Relaxed structures: Ca3CTe

The amount of As in Ca3CTe was varied, by putting it in place of one Te atom in cells of 40 and 20 atoms. In each cell the atoms and the lattice relaxed.

Ca3CTe (Pm-3m), relaxed in PBE (Quantum ESPRESSO):
{"group": "Pm-3m", "cell": {"a": 5.023}, "sites": [["C", "1a", 0, 0, 0], ["Ca", "3d", 0, 0, 0.5], ["Te", "1b", 0.5, 0.5, 0.5]]}

As substituting for Te in Ca3CTe (Pm-3m), 12.5% As, relaxed in PBE (Quantum ESPRESSO):
{"group": "Pm-3m", "cell": {"a": 10.007}, "sites": [["As", "1a", 0, 0, 0], ["C", "8g", 0.2503, 0.2503, 0.2503], ["Ca", "12i", 0, 0.2441, 0.2441], ["Ca", "12j", 0.2489, 0.2489, 0.5], ["Te", "1b", 0.5, 0.5, 0.5], ["Te", "3c", 0, 0.5, 0.5], ["Te", "3d", 0, 0, 0.5]]}

As substituting for Te in Ca3CTe (Pm-3m), 25% As, relaxed in PBE (Quantum ESPRESSO):
{"group": "Im-3m", "cell": {"a": 9.971}, "sites": [["As", "2a", 0, 0, 0], ["C", "8c", 0.25, 0.25, 0.25], ["Ca", "24h", 0, 0.2454, 0.2454], ["Te", "6b", 0, 0, 0.5]]}
